Relaxed structures: TaTi4C5

In TaTi4C5, every Ta atom was replaced by Zr, Mo or W. Each began in the structure of TaTi4C5, and the atoms and the lattice relaxed within its symmetry.

ZrTi4C5 (I4/m), relaxed in PBEsol:
{"group": "I4/m", "cell": {"a": 6.92, "c": 4.387}, "sites": [["C", "2b", 0, 0, 0.5], ["C", "8h", 0.1023, 0.692, 0], ["Ti", "8h", 0.1002, 0.6981, 0.5], ["Zr", "2a", 0, 0, 0]]}

MoTi4C5 (I4/m), relaxed in PBEsol:
{"group": "I4/m", "cell": {"a": 6.79, "c": 4.287}, "sites": [["C", "2b", 0, 0, 0.5], ["C", "8h", 0.1015, 0.6986, 0], ["Mo", "2a", 0, 0, 0], ["Ti", "8h", 0.0981, 0.6997, 0.5]]}

WTi4C5 (I4/m), relaxed in PBEsol:
{"group": "I4/m", "cell": {"a": 6.795, "c": 4.288}, "sites": [["C", "2b", 0, 0, 0.5], ["C", "8h", 0.1008, 0.6998, 0], ["Ti", "8h", 0.0978, 0.6994, 0.5], ["W", "2a", 0, 0, 0]]}

ZrTi4C5 (I4/m), held on the lattice of TaTi4C5, relaxed in r2SCAN:
{"group": "I4/m", "cell": {"a": 6.886, "c": 4.363}, "sites": [["C", "2b", 0, 0, 0.5], ["C", "8h", 0.1024, 0.6918, 0], ["Ti", "8h", 0.1001, 0.698, 0.5], ["Zr", "2a", 0, 0, 0]]}

ZrTi4C5 (I4/m), held on the lattice of TaTi4C5, relaxed in PBEsol:
{"group": "I4/m", "cell": {"a": 6.836, "c": 4.333}, "sites": [["C", "2b", 0, 0, 0.5], ["C", "8h", 0.1026, 0.6918, 0], ["Ti", "8h", 0.1006, 0.6982, 0.5], ["Zr", "2a", 0, 0, 0]]}
